Relaxed surfaces of C3H2NI (P-1)

Miller indices refer to the conventional cell with roughly a = 4.2 Å, b = 7.4 Å, c = 7.8 Å, alpha = 113.0°, beta = 99.6°, gamma = 93.4°. A slab's termination, or an adsorbate's site, needn't be the most stable one. Unless it was free, the lattice is the bulk crystal's, which may come from another functional.

A (1-10) slab (24 C, 16 H, 8 I and 8 N atoms), relaxed in r2SCAN+rVV10:
56
Lattice="7.7824 0 0 3.4354 7.485 0 0 0 28.0207" pbc="T T F"
H 4.321 4.697 7.11
H 2.215 3.372 7.471
C 3.526 5.066 7.748
C 2.364 4.333 7.949
I 2.594 0.254 8.321
N 3.706 6.247 8.337
C 4.24 1.405 8.453
C 5.221 2.118 8.563
I 6.862 3.273 8.702
N 9.173 4.782 8.741
C 10.518 6.692 9.132
C 9.355 5.959 9.337
H 7.228 0.168 9.613
H 8.566 6.326 9.986
H 3.45 2.678 10.742
H 1.354 1.362 11.16
C 2.667 3.059 11.39
C 1.505 2.332 11.621
N 2.852 4.252 11.955
I 5.182 5.745 11.987
C 6.82 6.908 12.136
C 4.356 0.15 12.246
I 5.997 1.311 12.39
N 8.321 2.795 12.412
C 9.668 4.715 12.746
C 8.506 3.988 12.977
H 9.817 5.687 13.205
H 7.723 4.368 13.625
H 2.581 0.695 14.396
H 3.922 6.861 14.816
C 1.797 1.075 15.043
C 0.636 0.348 15.275
N 1.983 2.268 15.608
I 4.307 3.753 15.63
C 5.947 4.914 15.775
C 6.919 5.641 15.885
I 8.557 6.803 16.033
N 7.452 0.811 16.066
C 8.799 2.731 16.4
C 7.637 2.004 16.631
H 8.95 3.701 16.861
H 6.854 2.385 17.278
H 5.173 6.222 18.035
H 3.076 4.895 18.408
C 4.384 6.589 18.684
C 3.221 5.856 18.889
N 1.131 0.282 19.28
I 3.442 1.79 19.319
C 5.083 2.945 19.458
C 6.064 3.659 19.567
I 7.71 4.809 19.7
N 10.033 6.301 19.684
C 7.939 0.73 20.071
C 10.213 7.482 20.273
H 8.089 1.692 20.55
H 5.983 0.366 20.911

A (100) slab (18 C, 12 H, 6 I and 6 N atoms), relaxed in r2SCAN+rVV10 with the first 14 atoms held:
42
Lattice="7.0738 0 0 -2.8225 7.2526 0 0 0 25.9722" pbc="T T F"
I 0.058 3.703 11.26
C 1.632 2.556 11.777
C 2.606 1.891 12.083
I 4.18 0.745 12.6
H 0.748 0.315 13.268
N 3.374 6.286 13.4
H 1.915 4.837 13.64
C -2.417 6.59 13.592
C 2.96 5.084 13.797
C -1.548 5.681 14.183
H -0.504 5.928 14.34
C 3.828 4.174 14.388
N 5.111 4.478 14.58
H 3.486 3.197 14.712
I 0.166 4.682 7.037
C 1.684 3.536 7.576
C 2.633 2.849 7.899
I 4.184 1.683 8.43
H 0.745 1.234 9.109
N 3.37 7.21 9.276
C 0.405 0.261 9.45
H 1.913 5.767 9.557
C 2.96 6.014 9.695
C -1.544 6.612 10.045
H -0.498 6.862 10.19
C 3.834 5.11 10.285
N -1.955 5.414 10.46
H 3.495 4.135 10.621
I 0.051 2.767 15.398
C 1.625 1.621 15.914
C 2.6 0.954 16.215
I 1.347 7.048 16.731
H -2.137 6.689 17.439
N 3.352 5.359 17.553
H 1.943 3.859 17.765
C 4.623 5.702 17.765
C 2.975 4.142 17.943
C -1.566 4.821 18.378
H -0.535 5.111 18.549
C 3.871 3.27 18.552
N 5.139 3.605 18.779
H 3.552 2.281 18.863
